Relaxed crystal structures

Ca3O2Br2 (C2/m), relaxed in r2SCAN:
{"group": "C2/m", "cell": {"a": 13.434, "b": 3.886, "c": 6.965, "beta": 121.29}, "sites": [["Ca", "2a", 0, 0, 0], ["Ca", "4i", 0.2292, 0, 0.7923], ["O", "4i", 0.1766, 0, 0.0474], ["Br", "4i", 0.4064, 0, 0.6244]]}

Cs4OI2 (I4/mmm), relaxed in r2SCAN:
{"group": "I4/mmm", "cell": {"a": 5.894, "c": 19.111}, "sites": [["O", "2a", 0, 0, 0], ["Cs", "4c", 0, 0.5, 0], ["Cs", "4e", 0, 0, 0.1462], ["I", "4e", 0, 0, 0.3582]]}

Si2OI6 (R-3), relaxed in r2SCAN:
{"group": "R-3", "cell": {"a": 13.052, "c": 8.807}, "sites": [["O", "3a", 0, 0, 0], ["Si", "6c", 0, 0, 0.1832], ["I", "18f", 0.179, 0.0039, 0.2698]]}

Al2CO (Pmc21), relaxed in SCAN:
{"group": "Pmc2_1", "cell": {"a": 3.27, "b": 5.349, "c": 5.035}, "sites": [["Al", "2a", 0, 0.3315, -0.0013], ["Al", "2b", 0.5, 0.8443, 0], ["O", "2a", 0, 0.3309, 0.3797], ["C", "2b", 0.5, 0.8114, 0.3819]]}

Cs4(OH)I3 (P4mm), relaxed in r2SCAN:
{"group": "P4mm", "cell": {"a": 8.875, "c": 4.787}, "sites": [["Cs", "4d", 0.2431, 0.2431, 0], ["I", "2c", 0.5, 0, 0.5004], ["I", "1b", 0.5, 0.5, 0.4951], ["O", "1a", 0, 0, 0.0712], ["H", "1a", 0, 0, 0.2729]]}
